Relaxed structures: P63/mmc Ti3Al(10-10) on I4/mmm MoSi2(001)

4 cells of Ti3Al(10-10) on 10 of MoSi2(001), with [0001] along [110]; the film is strained by −1.5% and −2.2% in the plane and +1.8% along its normal. The learned potential PET-MAD placed the film on the substrate, for up to three pairs of terminations. DFT then relaxed up to 6 Å on each side of the interface, with the rest of the substrate held and the rest of the film rigid, and the same atoms of each slab alone.

The interface (24 Al, 30 Mo, 60 Si and 72 Ti atoms), relaxed in r2SCAN+rVV10:
186
Lattice="3.1979 3.1979 0 -15.9895 15.9895 0 0 0 38.4" pbc="T T F"
Si -1.596 1.596 6.605
Si -4.794 4.794 6.605
Si -1.596 4.794 6.605
Si -7.992 7.992 6.605
Si -4.794 7.992 6.605
Si -11.19 11.19 6.605
Si -7.992 11.19 6.605
Si -14.388 14.388 6.605
Si -11.19 14.388 6.605
Si -14.388 17.585 6.605
Mo 0 3.196 7.845
Mo 3.198 3.196 7.845
Mo -3.198 6.394 7.845
Mo 0 6.394 7.845
Mo -6.396 9.592 7.845
Mo -3.198 9.592 7.845
Mo -9.594 12.79 7.845
Mo -6.396 12.79 7.845
Mo -12.792 15.988 7.845
Mo -9.594 15.988 7.845
Si 1.599 1.598 9.101
Si -1.598 4.795 9.101
Si 1.599 4.795 9.101
Si -4.796 7.993 9.101
Si -1.598 7.993 9.101
Si -7.994 11.191 9.101
Si -4.796 11.191 9.101
Si -11.192 14.389 9.101
Si -7.994 14.389 9.101
Si -11.192 17.587 9.101
Si 0 0 10.405
Si -3.198 3.198 10.405
Si 0 3.198 10.405
Si -6.396 6.396 10.405
Si -3.198 6.396 10.405
Si -9.594 9.594 10.405
Si -6.396 9.594 10.405
Si -12.792 12.792 10.405
Si -9.594 12.792 10.405
Si -12.792 15.99 10.405
Mo -1.599 1.599 11.676
Mo 1.599 1.599 11.676
Mo -4.797 4.797 11.676
Mo -1.599 4.797 11.676
Mo -7.995 7.995 11.676
Mo -4.797 7.995 11.676
Mo -11.193 11.193 11.676
Mo -7.995 11.193 11.676
Mo -14.391 14.391 11.676
Mo -11.193 14.391 11.676
Si -3.2 6.396 12.921
Si -12.792 12.794 12.921
Si 0.006 3.195 13.005
Si 3.181 3.195 13.004
Si -0.014 6.386 12.982
Si -6.392 9.611 13.004
Si -3.207 9.586 12.979
Si -9.583 12.806 12.982
Si -6.393 12.786 13.005
Si -12.783 15.998 12.979
Si -4.787 4.818 14.264
Si -1.627 4.762 14.281
Si -7.954 8.02 14.342
Si -4.827 7.983 14.284
Si -11.157 11.221 14.28
Si -14.379 14.421 14.284
Si -11.213 14.382 14.264
Si -14.415 17.548 14.343
Si -1.603 1.614 14.355
Si -8.01 11.197 14.355
Mo -3.194 6.412 15.386
Mo -9.609 15.986 15.386
Mo -0.098 6.403 15.603
Mo -3.193 9.506 15.625
Mo -6.343 9.622 15.627
Mo -9.601 12.889 15.603
Mo -12.704 15.985 15.626
Mo -12.82 19.135 15.627
Mo -0.002 3.225 15.683
Mo -6.423 12.794 15.683
Si -1.826 4.775 16.803
Si -11.171 11.42 16.802
Si -1.563 1.736 16.877
Si -4.824 7.742 16.854
Si -7.815 8.087 16.853
Si -8.133 11.157 16.879
Si -14.136 14.417 16.853
Si -14.483 17.409 16.855
Si -4.327 5.284 17.101
Si -11.677 13.922 17.1
Ti -2.554 7.002 18.221
Ti -10.198 15.347 18.221
Ti -0.284 5.166 18.621
Ti -4.331 9.368 18.575
Ti -8.36 13.077 18.622
Ti -12.564 17.126 18.575
Ti 1.587 3.147 18.668
Ti -6.342 11.208 18.668
Ti -0.99 2.612 19.367
Al -3.004 4.564 19.359
Ti -4.967 6.535 19.396
Al -6.918 8.66 19.367
Ti -9.003 10.585 19.372
Al -10.957 12.6 19.359
Ti -12.928 14.564 19.393
Al -15.053 16.516 19.369
Ti -1.433 6.223 20.898
Ti -9.418 14.227 20.898
Al -3.372 8.169 20.983
Ti -5.353 10.191 20.983
Al -11.364 16.166 20.982
Ti -13.386 18.147 20.984
Al 0.601 4.198 21.057
Al -7.392 12.194 21.058
Ti -0.001 1.6 21.847
Ti -1.989 3.593 21.827
Ti -5.966 7.555 21.827
Ti -7.993 9.597 21.847
Ti -9.985 11.587 21.827
Ti -13.947 15.564 21.827
Ti -3.988 5.619 21.9
Ti -12.013 13.583 21.899
Ti 1.585 3.212 23.526
Ti -0.396 5.199 23.53
Ti -2.413 7.209 23.526
Ti -4.393 9.196 23.53
Ti -6.41 11.207 23.526
Ti -8.39 13.194 23.53
Ti -10.408 15.204 23.526
Ti -12.388 17.191 23.53
Al -1.004 2.607 24.377
Al -5.001 6.605 24.377
Al -8.998 10.602 24.377
Al -12.996 14.599 24.377
Ti -3.003 4.607 24.47
Ti -7.001 8.604 24.47
Ti -10.998 12.602 24.47
Ti -14.995 16.599 24.47
Ti 0.595 4.206 25.978
Ti -3.402 8.203 25.978
Ti -7.399 12.2 25.978
Ti -11.397 16.198 25.978
Al -1.403 6.204 26.069
Al -5.4 10.201 26.069
Al -9.398 14.198 26.069
Al -13.395 18.196 26.069
Ti 0.003 1.605 26.921
Ti -2.013 3.611 26.918
Ti -3.995 5.603 26.921
Ti -6.011 7.608 26.918
Ti -7.992 9.6 26.921
Ti -10.008 11.606 26.918
Ti -11.989 13.598 26.921
Ti -14.005 15.603 26.918
Ti 1.6 3.199 28.588
Ti -0.406 5.204 28.583
Ti -2.397 7.196 28.588
Ti -4.404 9.201 28.583
Ti -6.395 11.194 28.588
Ti -8.401 13.198 28.583
Ti -10.392 15.191 28.588
Ti -12.398 17.196 28.583
Al -3.001 4.603 29.404
Al -6.998 8.6 29.404
Al -10.995 12.598 29.404
Al -14.993 16.595 29.404
Ti -0.999 2.606 29.542
Ti -4.996 6.603 29.542
Ti -8.994 10.6 29.542
Ti -12.991 14.598 29.542
Ti -1.401 6.202 30.971
Ti -5.399 10.199 30.971
Ti -9.396 14.197 30.971
Ti -13.394 18.194 30.971
Al 0.596 4.204 31.138
Al -3.402 8.201 31.138
Al -7.399 12.199 31.138
Al -11.396 16.196 31.138
Ti 0.047 1.554 31.861
Ti -2.052 3.652 31.867
Ti -3.95 5.552 31.861
Ti -6.049 7.65 31.867
Ti -7.947 9.549 31.861
Ti -10.047 11.647 31.867
Ti -11.945 13.546 31.861
Ti -14.044 15.644 31.867

The strained slab of P63/mmc Ti3Al(10-10) alone (24 Al and 72 Ti atoms), relaxed in r2SCAN+rVV10:
96
Lattice="3.1979 3.1979 0 -15.9895 15.9895 0 0 0 26.88" pbc="T T F"
Ti 1.506 3.297 6.793
Ti -0.371 5.174 6.793
Ti -2.491 7.294 6.793
Ti -4.368 9.171 6.793
Ti -6.489 11.291 6.793
Ti -8.366 13.168 6.793
Ti -10.486 15.289 6.793
Ti -12.363 17.166 6.793
Al -3.03 4.635 7.467
Al -7.027 8.632 7.467
Al -11.025 12.63 7.467
Al -15.022 16.627 7.467
Ti -1.031 2.636 7.704
Ti -5.029 6.634 7.703
Ti -9.026 10.631 7.704
Ti -13.023 14.628 7.703
Ti -1.431 6.234 9.086
Ti -5.428 10.231 9.086
Ti -9.426 14.229 9.086
Ti -13.423 18.227 9.086
Al 0.568 4.235 9.252
Al -3.43 8.233 9.252
Al -7.427 12.23 9.252
Al -11.424 16.227 9.252
Ti -0.042 1.646 10.079
Ti -2.02 3.626 10.08
Ti -4.039 5.643 10.079
Ti -6.018 7.623 10.08
Ti -8.037 9.641 10.079
Ti -10.015 11.621 10.08
Ti -12.034 13.638 10.079
Ti -14.012 15.618 10.08
Ti 1.558 3.241 11.747
Ti -2.439 7.239 11.747
Ti -6.436 11.236 11.747
Ti -10.434 15.233 11.747
Ti -0.422 5.228 11.751
Ti -4.419 9.226 11.751
Ti -8.417 13.223 11.751
Ti -12.414 17.22 11.751
Al -1.03 2.637 12.598
Al -5.027 6.634 12.598
Al -9.024 10.631 12.598
Al -13.022 14.629 12.598
Ti -3.029 4.636 12.691
Ti -7.027 8.633 12.691
Ti -11.024 12.631 12.691
Ti -15.021 16.628 12.691
Ti 0.569 4.235 14.199
Ti -3.428 8.232 14.199
Ti -7.426 12.23 14.199
Ti -11.423 16.227 14.199
Al -1.429 6.233 14.29
Al -5.427 10.23 14.29
Al -9.424 14.228 14.29
Al -13.421 18.225 14.29
Ti -0.023 1.635 15.142
Ti -2.039 3.64 15.139
Ti -4.021 5.632 15.142
Ti -6.037 7.638 15.139
Ti -8.018 9.63 15.142
Ti -10.034 11.635 15.139
Ti -12.015 13.627 15.142
Ti -14.032 15.632 15.139
Ti 1.574 3.228 16.809
Ti -0.432 5.233 16.804
Ti -2.423 7.226 16.809
Ti -4.43 9.23 16.804
Ti -6.421 11.223 16.809
Ti -8.427 13.228 16.804
Ti -10.418 15.22 16.809
Ti -12.425 17.225 16.804
Al -3.027 4.632 17.626
Al -7.024 8.63 17.626
Al -11.021 12.627 17.626
Al -15.019 16.624 17.626
Ti -1.025 2.635 17.763
Ti -5.023 6.632 17.763
Ti -9.02 10.63 17.763
Ti -13.017 14.627 17.763
Ti -1.428 6.231 19.192
Ti -5.425 10.229 19.192
Ti -9.422 14.226 19.192
Ti -13.42 18.223 19.192
Al 0.57 4.234 19.359
Al -3.428 8.231 19.359
Al -7.425 12.228 19.359
Al -11.423 16.226 19.359
Ti 0.021 1.584 20.082
Ti -2.078 3.682 20.088
Ti -3.976 5.581 20.082
Ti -6.075 7.679 20.088
Ti -7.974 9.579 20.082
Ti -10.073 11.676 20.088
Ti -11.971 13.576 20.082
Ti -14.07 15.674 20.088

The interface (24 Al, 30 Mo, 60 Si and 72 Ti atoms), relaxed in r2SCAN+rVV10:
186
Lattice="3.1979 3.1979 0 -15.9895 15.9895 0 0 0 38.4" pbc="T T F"
Si -1.596 1.596 6.549
Si -4.794 4.794 6.549
Si -1.596 4.794 6.549
Si -7.992 7.992 6.549
Si -4.794 7.992 6.549
Si -11.19 11.19 6.549
Si -7.992 11.19 6.549
Si -14.388 14.388 6.549
Si -11.19 14.388 6.549
Si -14.388 17.585 6.549
Mo 0 3.196 7.789
Mo 3.198 3.196 7.789
Mo -3.198 6.394 7.789
Mo 0 6.394 7.789
Mo -6.396 9.592 7.789
Mo -3.198 9.592 7.789
Mo -9.594 12.79 7.789
Mo -6.396 12.79 7.789
Mo -12.792 15.988 7.789
Mo -9.594 15.988 7.789
Si 1.599 1.598 9.045
Si -1.598 4.795 9.045
Si 1.599 4.795 9.045
Si -4.796 7.993 9.045
Si -1.598 7.993 9.045
Si -7.994 11.191 9.045
Si -4.796 11.191 9.045
Si -11.192 14.389 9.045
Si -7.994 14.389 9.045
Si -11.192 17.587 9.045
Si 0 0 10.349
Si -3.198 3.198 10.349
Si 0 3.198 10.349
Si -6.396 6.396 10.349
Si -3.198 6.396 10.349
Si -9.594 9.594 10.349
Si -6.396 9.594 10.349
Si -12.792 12.792 10.349
Si -9.594 12.792 10.349
Si -12.792 15.99 10.349
Mo -1.599 1.599 11.62
Mo 1.599 1.599 11.62
Mo -4.797 4.797 11.62
Mo -1.599 4.797 11.62
Mo -7.995 7.995 11.62
Mo -4.797 7.995 11.62
Mo -11.193 11.193 11.62
Mo -7.995 11.193 11.62
Mo -14.391 14.391 11.62
Mo -11.193 14.391 11.62
Si -0.002 3.205 12.916
Si -3.191 6.394 12.916
Si -0.003 6.392 12.854
Si -6.389 9.597 12.931
Si -3.204 9.592 12.932
Si -9.59 12.795 12.854
Si -6.403 12.793 12.916
Si -12.79 15.996 12.932
Si -9.592 15.983 12.916
Si -12.795 19.181 12.931
Si -1.594 1.606 14.222
Si -4.791 4.803 14.224
Si -1.635 4.762 14.214
Si -11.157 11.23 14.214
Si -8.001 11.188 14.221
Si -11.198 14.386 14.224
Si 1.579 1.594 14.266
Si -7.989 8.016 14.266
Si -4.799 7.978 14.266
Si -14.372 14.394 14.266
Mo -0.035 6.364 15.307
Mo -9.56 12.828 15.307
Mo 3.16 3.198 15.562
Mo -0.039 3.268 15.635
Mo -3.128 6.358 15.648
Mo -6.395 9.633 15.563
Mo -3.195 9.558 15.563
Mo -6.465 12.831 15.635
Mo -9.555 15.921 15.648
Mo -12.755 15.988 15.563
Si -4.865 7.911 16.748
Si -14.306 14.46 16.749
Si 1.503 1.53 16.752
Si -1.621 1.788 16.767
Si -4.602 4.768 16.774
Si -7.924 8.091 16.752
Si -8.183 11.216 16.766
Si -11.163 14.196 16.773
Si -2.117 4.262 17.035
Si -10.658 11.71 17.034
Ti -0.62 5.75 18.129
Ti -8.948 13.411 18.13
Ti -4.785 9.592 18.546
Ti -12.791 17.576 18.546
Al 1.126 3.492 18.56
Al -2.883 7.489 18.562
Al -6.69 11.665 18.56
Al -10.688 15.674 18.562
Ti 0.555 0.922 19.111
Ti -5.429 6.904 19.082
Ti -7.319 9.037 19.113
Ti -13.301 15.022 19.084
Ti -1.404 3.015 19.253
Ti -3.355 4.959 19.264
Ti -9.411 10.997 19.252
Ti -11.355 12.947 19.264
Ti 2.143 2.621 20.929
Ti 0.157 4.617 20.942
Ti -1.779 6.548 20.95
Ti -3.771 8.536 20.922
Ti -5.821 10.647 20.929
Ti -7.816 12.634 20.942
Ti -9.748 14.569 20.95
Ti -11.735 16.562 20.922
Al -0.419 1.993 21.729
Al -4.398 5.971 21.728
Al -8.391 10.011 21.729
Al -12.368 13.99 21.728
Ti -6.393 7.99 21.786
Ti -14.387 15.985 21.786
Ti -2.411 3.982 21.87
Ti -10.379 12.003 21.87
Ti 1.202 3.594 23.346
Ti -2.796 7.591 23.346
Ti -6.793 11.589 23.346
Ti -10.791 15.586 23.346
Al -0.797 5.592 23.437
Al -4.794 9.589 23.437
Al -8.792 13.587 23.437
Al -12.789 17.584 23.437
Ti 0.609 0.994 24.289
Ti -1.407 2.999 24.286
Ti -3.388 4.991 24.289
Ti -5.404 6.997 24.286
Ti -7.386 8.988 24.289
Ti -9.402 10.994 24.286
Ti -11.383 12.986 24.289
Ti -13.399 14.991 24.286
Ti 2.209 2.588 25.961
Ti 0.192 4.599 25.957
Ti -1.788 6.586 25.961
Ti -3.805 8.596 25.957
Ti -5.786 10.583 25.961
Ti -7.803 12.594 25.957
Ti -9.783 14.581 25.961
Ti -11.8 16.591 25.957
Al -2.396 3.994 26.808
Al -6.393 7.992 26.808
Al -10.391 11.989 26.808
Al -14.388 15.986 26.808
Ti -0.398 1.996 26.901
Ti -4.396 5.994 26.901
Ti -8.393 9.991 26.901
Ti -12.39 13.989 26.901
Ti -0.797 5.593 28.394
Ti -4.795 9.59 28.394
Ti -8.792 13.588 28.394
Ti -12.789 17.585 28.394
Al 1.199 3.592 28.482
Al -2.799 7.59 28.482
Al -6.796 11.587 28.482
Al -10.794 15.584 28.482
Ti 0.609 0.989 29.349
Ti -3.389 4.986 29.349
Ti -7.386 8.984 29.349
Ti -11.383 12.981 29.349
Ti -1.406 3.003 29.354
Ti -5.404 7 29.354
Ti -9.401 10.998 29.354
Ti -13.399 14.995 29.354
Ti 2.206 2.595 30.962
Ti 0.214 4.584 30.968
Ti -1.791 6.592 30.962
Ti -3.784 8.582 30.968
Ti -5.788 10.59 30.962
Ti -7.781 12.579 30.968
Ti -9.786 14.587 30.962
Ti -11.778 16.576 30.968
Al -0.393 1.995 31.811
Al -4.391 5.992 31.811
Al -8.388 9.99 31.811
Al -12.386 13.987 31.811
Ti -2.395 3.995 31.923
Ti -6.392 7.992 31.923
Ti -10.39 11.989 31.923
Ti -14.387 15.987 31.923

The strained slab of P63/mmc Ti3Al(10-10) alone (24 Al and 72 Ti atoms), relaxed in r2SCAN+rVV10:
96
Lattice="3.1979 3.1979 0 -15.9895 15.9895 0 0 0 26.88" pbc="T T F"
Ti -0.805 5.594 6.62
Ti -4.803 9.591 6.62
Ti -8.8 13.589 6.62
Ti -12.796 17.587 6.621
Al 1.193 3.598 6.745
Al -2.805 7.594 6.745
Al -6.803 11.592 6.745
Al -10.8 15.589 6.745
Ti 0.61 0.983 7.574
Ti -1.42 3.013 7.57
Ti -3.388 4.979 7.574
Ti -5.418 7.009 7.57
Ti -7.386 8.977 7.574
Ti -9.415 11.007 7.57
Ti -11.383 12.974 7.574
Ti -13.412 15.005 7.57
Ti 2.197 2.593 9.245
Ti 0.186 4.605 9.244
Ti -1.801 6.59 9.245
Ti -3.812 8.602 9.244
Ti -5.798 10.588 9.245
Ti -7.809 12.6 9.244
Ti -9.796 14.585 9.245
Ti -11.807 16.597 9.244
Al -0.408 2 10.041
Al -4.406 5.997 10.041
Al -8.403 9.995 10.041
Al -12.4 13.992 10.041
Ti -2.408 3.999 10.184
Ti -6.405 7.997 10.184
Ti -10.402 11.994 10.184
Ti -14.4 15.991 10.184
Ti 1.192 3.598 11.668
Ti -2.806 7.596 11.668
Ti -6.803 11.593 11.668
Ti -10.8 15.59 11.668
Al -0.806 5.596 11.759
Al -4.804 9.594 11.759
Al -8.801 13.591 11.759
Al -12.799 17.588 11.759
Ti 0.599 0.998 12.611
Ti -1.417 3.004 12.608
Ti -3.398 4.996 12.611
Ti -5.414 7.001 12.608
Ti -7.395 8.993 12.611
Ti -9.412 10.998 12.608
Ti -11.393 12.99 12.611
Ti -13.409 14.996 12.608
Ti 2.2 2.593 14.283
Ti 0.182 4.603 14.279
Ti -1.798 6.59 14.283
Ti -3.815 8.601 14.279
Ti -5.795 10.588 14.283
Ti -7.812 12.598 14.279
Ti -9.793 14.585 14.283
Ti -11.81 16.595 14.279
Al -2.406 3.999 15.129
Al -6.403 7.996 15.129
Al -10.4 11.993 15.129
Al -14.398 15.991 15.129
Ti -0.408 2.001 15.223
Ti -4.405 5.998 15.223
Ti -8.403 9.996 15.223
Ti -12.4 13.993 15.223
Ti -0.807 5.597 16.716
Ti -4.804 9.595 16.716
Ti -8.802 13.592 16.716
Ti -12.799 17.59 16.716
Al 1.189 3.597 16.804
Al -2.809 7.594 16.804
Al -6.806 11.591 16.804
Al -10.803 15.589 16.804
Ti 0.599 0.994 17.671
Ti -1.416 3.007 17.676
Ti -3.398 4.991 17.671
Ti -5.414 7.005 17.676
Ti -7.396 8.988 17.671
Ti -9.411 11.002 17.676
Ti -11.393 12.986 17.671
Ti -13.408 15 17.676
Ti 2.197 2.599 19.284
Ti 0.204 4.589 19.289
Ti -1.801 6.597 19.284
Ti -3.793 8.586 19.289
Ti -5.798 10.594 19.284
Ti -7.791 12.583 19.289
Ti -9.796 14.592 19.284
Ti -11.788 16.581 19.289
Al -0.403 1.999 20.133
Al -4.401 5.997 20.133
Al -8.398 9.994 20.133
Al -12.395 13.991 20.133
Ti -2.405 3.999 20.245
Ti -6.402 7.996 20.245
Ti -10.399 11.994 20.245
Ti -14.397 15.991 20.245
